Relaxed structures: amorphous Si69B31 oxynitride with 15% N

A learned potential made each cell by melting and quenching, and DFT then relaxed it at 0 K.

A cell of the glass, with its volume free (B11N9O53Si25), relaxed in r2SCAN+rVV10:
98
Lattice="11.221 0 0 0 11.221 0 0 0 11.221" pbc="T T T"
O 5.093 2.487 0.07
N 10.233 9.921 0.391
O 2.815 7.602 0.458
Si 9.616 2.464 1.103
O 2.641 2.717 1.286
Si 4.213 3.087 1.304
B 5.876 4.881 1.256
B 6.512 9.746 1.334
O 4.486 4.708 1.357
O 9.608 0.888 1.466
B 10.015 10.842 1.488
O 9.653 7.475 1.609
Si 10.652 8.797 1.607
N 11.035 3.139 1.703
O 8.289 3.209 1.674
B 2.299 8.05 1.65
O 0.941 8.284 1.748
O 5.371 9.175 1.835
B 9.942 6.362 2.222
O 7.515 10.105 2.172
Si 1.358 2.712 2.297
N 6.682 4.906 2.478
O 4.969 2.551 2.621
B 11.188 4.285 2.618
B 7.75 3.922 2.709
O 3.103 8.247 2.727
N 10.147 9.987 2.72
N 10.279 5.317 2.858
O 1.338 1.304 3.134
Si 4.67 8.467 3.12
O 1.245 4.114 3.185
O 5.405 7.071 3.442
Si 8.586 10.135 3.366
Si 6.007 5.663 3.91
O 8.585 0.409 4.003
O 8.126 3.613 4.011
O 3.347 11.044 4.122
Si 4.708 2.958 4.165
Si 2.38 1.109 4.358
O 3.178 2.505 4.383
O 8.173 9.018 4.485
O 4.77 9.272 4.538
N 4.808 4.637 4.662
O 5.763 1.989 4.905
O 7.294 5.84 4.957
B 4.09 10.337 5.053
Si 8.019 4.445 5.424
Si 9.125 0.745 5.479
O 10.319 1.802 5.659
O 1.796 0.904 5.837
B 4.166 4.697 5.992
Si 8.112 9.479 6.042
O 9.449 4.274 6.203
O 9.354 10.541 6.235
O 7.924 1.437 6.252
Si 6.554 2.212 6.296
O 6.717 10.269 6.287
O 6.938 3.776 6.462
N 4.111 10.731 6.485
O 4.125 3.475 6.624
O 3.566 5.78 6.63
Si 10.174 2.931 6.837
Si 2.691 0.351 7.068
O 8.382 8.267 7.071
O 0.517 3.165 7.228
Si 5.648 10.953 7.313
N 5.679 1.477 7.548
O 1.039 6.425 7.679
O 1.693 10.561 7.769
Si 4.369 2.547 7.934
Si 2.568 5.84 7.928
O 10.927 8.785 7.961
O 3.111 1.528 8.129
O 9.399 2.362 8.147
B 0.886 3.953 8.258
Si 9.398 8.319 8.336
O 2.21 4.315 8.433
Si 0.722 9.792 8.728
O 6.122 10.274 8.737
O 9.693 6.77 8.785
Si 11.182 6.157 8.928
O 11.105 4.539 9.015
O 4.807 3.621 9.073
O 3.128 6.78 9.148
Si 8.591 2.116 9.52
N 8.815 9.399 9.533
O 10.913 10.782 9.502
O 7.256 3.014 9.569
O 8.056 0.601 9.794
O 1.708 9.015 9.757
Si 7.364 10.342 9.808
Si 2.126 7.523 10.219
B 9.96 10.086 10.217
Si 5.906 3.49 10.271
O 0.703 6.711 10.277
O 9.575 2.544 10.713
O 6.364 4.775 11.191
O 6.652 9.974 11.215

A cell of the glass, with its volume free (B12N10O55Si26), relaxed in r2SCAN+rVV10:
103
Lattice="11.1717 0 0 0 11.1717 0 0 0 11.1717" pbc="T T T"
O 0.178 11.119 0.013
N 6.773 0.359 0.417
O 1.073 4.555 0.546
B 5.531 1.072 0.567
Si 3.814 7.13 0.606
O 10.376 8.772 0.687
O 3.094 5.728 0.947
O 6.077 4.496 1.014
O 2.005 1.623 1.149
B 1.863 5.282 1.391
N 5.691 1.806 1.875
O 4.181 8.047 1.884
Si 6.651 0.335 2.125
Si 6.282 3.374 2.162
Si 9.95 8.562 2.229
O 8.299 8.522 2.325
O 5.675 10.223 2.369
O 7.861 3.303 2.519
O 1.446 5.565 2.657
O 10.454 7.184 2.923
O 8.049 0.306 2.982
Si 5.05 8.861 2.968
O 10.54 9.829 3.081
B 8.741 4.06 3.227
O 8.572 5.413 3.414
O 5.584 4.006 3.522
B 7.685 8.082 3.48
O 6.331 8.021 3.556
B 4.51 4.723 3.699
O 9.809 3.448 3.809
B 2.221 5.953 3.75
N 3.53 5.498 3.897
Si 9.603 6.472 4.153
O 4.03 9.164 4.169
Si 10.254 10.829 4.299
B 7.735 11.137 4.297
O 6.412 0.214 4.548
O 1.63 6.777 4.702
N 8.558 7.751 4.657
N 11.17 0.823 4.766
N 8.742 10.477 5.073
O 4.309 1.964 5.283
Si 10.297 3.858 5.313
B 0.818 1.733 5.417
N 10.515 5.607 5.366
O 0.487 3.07 5.635
Si 5.413 0.797 5.679
Si 3.678 9.42 5.722
B 3.312 1.074 5.772
O 2.033 1.335 5.942
Si 8.416 8.958 5.866
Si 0.785 6.356 6.018
O 2.093 9.163 5.983
O 6.372 6.425 6.103
N 4.071 11.014 6.117
O 9.091 3.381 6.295
O 6.862 9.05 6.309
B 5.814 5.255 6.556
O 4.455 8.291 6.609
O 4.462 5.221 6.725
O 6.471 1.26 6.765
O 6.612 4.178 6.813
O 1.738 5.329 6.865
Si 5.974 7.809 6.851
N 0.492 7.702 7.105
B 1.584 8.67 7.143
O 9.256 8.715 7.212
Si 8.049 3.769 7.46
Si 3.147 5.342 7.654
Si 10.392 8.123 8.212
Si 6.559 1.503 8.343
O 8.714 4.94 8.319
O 2.133 9.053 8.348
O 6.333 7.458 8.402
O 7.79 2.542 8.501
O 3.243 4.036 8.602
O 3.229 6.681 8.57
O 5.163 2.142 8.865
O 6.876 0.069 8.986
O 9.805 6.999 9.204
Si 3.097 8.151 9.259
O 10.853 9.285 9.258
O 4.512 8.949 9.391
Si 4.493 3.497 9.459
O 5.698 4.564 9.611
Si 9.121 5.63 9.709
Si 5.814 8.082 9.811
O 2.002 1.455 9.952
O 6.954 9.017 10.435
Si 7.385 10.57 10.363
O 8.977 10.591 10.477
O 10.172 4.8 10.594
O 7.787 5.853 10.611
Si 10.407 9.908 10.684
O 2.72 7.916 10.827
O 3.866 3.166 10.924
Si 6.24 5.432 10.879
N 5.31 6.869 10.932
O 4.367 0.706 11.15
Si 0.841 1.398 11.139
Si 3.127 1.743 11.123
O 10.972 2.635 11.071
B 11.138 4.011 11.145

A cell of the glass, with its volume free (B11N9O53Si25), relaxed in r2SCAN+rVV10:
98
Lattice="11.33 0 0 0 11.33 0 0 0 11.33" pbc="T T T"
Si 3.867 3.833 0.026
O 6.688 7.356 0.006
O 1.561 0.804 0.595
O 3.682 7.509 0.618
N 2.713 4.929 0.743
Si 6.767 8.775 0.827
Si 1.116 4.424 0.907
O 5.062 3.279 0.994
O 9.67 2.387 1.068
Si 9.47 7.999 1.102
O 10.622 9.116 1.067
O 5.917 0.773 1.164
O 0.275 5.605 1.585
O 8.152 8.76 1.641
O 1.268 3.072 1.785
Si 1.969 1.615 1.927
Si 5.095 1.93 1.913
O 5.58 8.692 1.904
O 3.558 1.55 2.076
Si 4.259 7.799 2.111
O 10.372 0.201 2.19
O 9.728 6.862 2.217
Si 10.941 10.049 2.349
O 1.23 9.947 2.374
Si 9.782 1.665 2.53
B 10.689 5.956 2.506
O 4.375 6.39 2.897
O 3.365 8.759 3.031
O 8.29 1.612 3.092
O 1.506 1.055 3.353
O 5.758 1.915 3.389
B 3.577 5.55 3.633
Si 2.171 9.599 3.609
O 10.682 2.409 3.666
O 10.356 9.413 3.708
O 10.74 5.433 3.756
Si 7.05 1.101 3.95
O 4.116 4.337 4.036
O 2.282 5.901 4.037
O 7.067 10.791 3.98
Si 0.737 1.986 4.461
N 1.74 3.3 4.94
N 1.961 9.88 5.132
Si 10.305 5.916 5.24
Si 9.908 9.07 5.229
B 7.272 10.184 5.216
Si 1.638 5.031 5.318
Si 3.434 3.618 5.364
O 10.002 7.47 5.416
O 8.335 9.384 5.445
O 7.187 1.459 5.524
O 0.41 0.916 5.621
O 9.122 4.94 5.7
O 0.353 5.613 6.061
Si 0.927 10.75 6.096
O 4.453 2.693 6.154
O 2.958 4.904 6.303
O 10.84 9.891 6.269
N 6.402 10.611 6.322
B 6.555 0.701 6.49
O 6.822 3.841 6.555
O 7.246 6.384 6.678
Si 7.97 4.931 6.823
Si 5.66 2.963 7.244
B 5.532 9.887 7.226
O 5.646 8.511 7.296
O 1.782 11.062 7.429
N 6.1 1.377 7.664
Si 6.389 7.182 7.798
N 4.638 10.683 8.094
O 8.726 4.553 8.219
O 5.257 6.175 8.363
O 5.126 3.767 8.544
Si 2.925 10.551 8.467
B 5.405 0.504 8.599
O 7.525 7.442 8.936
N 2.544 9.008 8.901
B 4.963 5.036 9.053
B 2.323 7.881 9.407
O 2.692 0.345 9.628
B 8.753 4.262 9.563
O 5.62 0.715 9.931
O 0.458 1.997 9.889
O 2.186 6.714 9.986
N 9.514 3.12 10.109
B 11.009 3.09 10.244
N 4.434 5.13 10.37
O 8.013 5.142 10.369
Si 7.865 6.774 10.365
Si 1.906 1.442 10.458
O 3.009 2.641 10.673
O 0.328 4.141 10.842
O 8.019 1.281 11.01
O 9.26 7.38 10.95
Si 6.653 0.386 11.122
Si 3.287 6.194 11.097
B 9.004 2.239 11.186
O 6.828 10.093 11.196

A cell of the glass, with its volume free (B12N10O55Si26), relaxed in r2SCAN+rVV10:
103
Lattice="11.8136 0 0 0 11.8136 0 0 0 11.8136" pbc="T T T"
Si 3.452 5.966 0.013
O 11.335 10.834 0.039
O 6.47 3.636 0.088
N 5.768 9.582 0.087
N 2.777 9.61 0.281
Si 10.661 3.285 0.604
N 11.366 4.904 0.556
Si 6.22 11.08 0.849
N 9.093 3.074 1.018
Si 7.544 3.128 1.135
O 1.904 1.482 1.205
B 10.621 10.602 1.173
O 9.677 9.624 1.253
O 7.663 10.759 1.486
B 0.33 4.431 1.712
N 3.576 5.908 1.721
N 0.059 3.016 1.847
Si 2.222 9.223 1.824
O 1.509 7.761 1.926
B 8.596 9.93 2.033
O 5.221 11.666 1.961
B 0.934 1.915 2.102
O 10.813 11.378 2.295
O 1.336 10.397 2.434
O 6.76 2.727 2.467
O 1.096 5.176 2.54
B 4.739 5.418 2.531
Si 2.151 6.388 2.562
O 3.564 9.061 2.712
O 4.791 4.051 2.84
B 5.5 2.91 3.018
N 5.673 6.353 3.022
O 0.842 1.128 3.234
Si 0.349 11.41 3.206
O 8.448 9.477 3.309
B 5.837 7.565 3.397
Si 5.336 0.23 3.549
O 5.033 1.813 3.727
N 5.855 8.878 3.856
O 2.467 6.649 4.123
Si 4.238 9.504 4.089
O 6.754 11.439 4.118
Si 7.2 9.867 4.281
O 4.233 11.111 4.308
O 0.171 10.844 4.692
O 3.512 8.792 5.328
Si 2.997 7.259 5.503
O 7.575 9.49 5.785
O 4.276 6.346 5.908
Si 11.581 10.575 6.22
O 10.009 10.231 6.262
O 1.841 7.298 6.609
O 0.616 9.343 6.824
Si 8.574 10.008 6.936
O 5.276 4.143 7.03
O 11.802 0.127 7.057
Si 5.164 5.773 7.1
O 6.734 6.279 7.159
B 0.989 8.116 7.3
O 6.91 1.959 7.375
O 7.937 11.375 7.491
O 9.595 1.556 7.768
Si 6.357 3.354 7.962
B 7.677 5.642 7.968
Si 8.082 1.051 8.062
O 7.693 4.291 8.089
O 8.716 8.889 8.067
Si 11.039 0.948 8.222
O 4.498 6.33 8.479
O 0.554 7.585 8.479
O 0.22 2.133 8.671
O 8.535 6.403 8.716
Si 8.081 7.89 9.15
O 5.66 3.208 9.432
N 6.358 8.225 9.401
O 10.7 11.717 9.432
B 11.638 7.905 9.585
O 7.748 1.163 9.66
O 0.45 4.515 9.845
Si 5.326 6.926 9.754
O 11.082 9.143 9.751
O 3.884 10.004 10.013
O 1.281 10.78 9.971
Si 0.43 2.914 10.067
O 7.435 10.713 10.141
O 6.276 5.662 10.234
Si 11.509 10.597 10.261
B 7.227 0.207 10.466
O 11.437 6.97 10.545
Si 5.623 4.239 10.675
O 8.38 8.413 10.698
Si 6.943 9.26 10.674
O 1.802 2.456 10.806
Si 2.657 10.769 10.801
O 11.008 2.483 11.032
N 4.262 7.324 11.047
Si 0.356 5.619 11.058
O 3.006 0.472 11.218
O 4.137 4.614 11.194
Si 4.204 9.013 11.335
O 1.884 6.016 11.467
O 6.519 0.507 11.612
B 2.214 1.503 11.688

A cell of the glass, with its volume free (B12N10O55Si26), relaxed in r2SCAN+rVV10:
103
Lattice="11.3038 0 0 0 11.3038 0 0 0 11.3038" pbc="T T T"
O 7.489 6.685 0.046
O 4.335 8.884 0.135
Si 11.109 5.398 0.282
Si 3.474 7.532 0.286
O 2.816 0.692 0.443
N 11.204 9.462 0.362
N 9.348 0.434 0.541
O 1.953 8.119 0.453
Si 10.137 8.175 0.573
O 6.827 9.279 0.569
Si 11.01 11.161 0.738
O 5.26 0.045 0.813
O 4.833 2.602 0.876
O 7.517 2.772 1.045
Si 5.366 9.774 1.017
O 0.357 4.178 1.127
Si 4.158 1.162 1.197
Si 7.37 7.871 1.156
O 10.842 6.778 1.305
O 4.101 6.515 1.414
Si 8.751 1.777 1.527
O 8.886 8.367 1.571
Si 6.087 3.266 1.694
O 5.859 4.866 1.734
O 10.093 2.585 1.808
B 5.408 6.135 1.804
B 10.642 3.817 2.118
O 0.3 0.086 2.227
N 6.234 7.263 2.282
O 5.105 9.434 2.602
O 8.127 1.073 2.842
O 3.772 1.158 2.775
B 5.32 8.15 3.025
N 10.246 4.713 3.079
Si 10.733 6.269 3.076
N 5.962 2.648 3.335
O 0.987 6.622 3.405
Si 0.091 11.229 3.824
Si 4.394 2.145 3.891
Si 7.26 1.782 4.027
N 9.683 7.266 3.993
O 4.549 7.63 4.01
O 10.575 9.856 4.061
O 8.012 9.797 4.174
O 10.643 1.259 4.304
O 3.373 3.39 4.331
B 1.729 7.3 4.306
O 1.778 8.661 4.274
Si 9.342 8.898 4.451
O 1.429 11.107 4.755
O 6.643 0.565 4.914
O 8.368 2.563 4.95
O 4.341 1.534 5.424
N 2.463 6.601 5.384
Si 4.163 6.884 5.377
Si 9.635 1.682 5.493
O 5.055 5.554 5.518
Si 1.994 9.767 5.458
Si 7.655 10.758 5.484
Si 9.648 6.841 5.691
Si 3.422 2.814 5.897
O 3.556 9.851 5.907
O 8.973 0.278 6.035
O 11.194 6.737 6.098
N 9.04 8.385 6.106
O 8.721 5.674 6.326
O 2.014 2.314 6.504
O 10.553 2.505 6.54
B 5.255 4.721 6.59
Si 1.306 6.154 6.577
O 4.598 7.832 6.628
O 7.073 9.752 6.62
O 0.973 4.591 6.74
B 7.764 8.56 6.76
O 4.293 3.777 6.887
B 3.957 8.996 6.92
O 1.215 9.298 6.854
Si 0.67 3.045 7.064
O 6.384 4.874 7.331
O 7.166 7.511 7.422
Si 7.59 5.942 7.48
N 1.718 6.893 8.083
Si 1.871 8.631 8.21
O 3.423 9.138 8.186
O 0.652 2.795 8.671
O 8.285 5.745 8.921
O 2.363 4.378 9.116
B 1.7 3.21 9.436
Si 2.053 5.922 9.439
O 1.28 9.091 9.653
O 8.233 10.832 9.669
O 5.573 4.973 10.049
B 4.582 5.673 10.088
N 3.48 6.514 10.201
Si 8.697 6.245 10.363
O 9.681 7.581 10.429
O 2.152 2.496 10.483
O 0.804 5.949 10.468
B 8.711 11.27 10.697
O 0.594 0.723 10.99
O 9.638 5.077 10.997
B 1.122 8.916 10.997
B 1.818 1.309 11.063
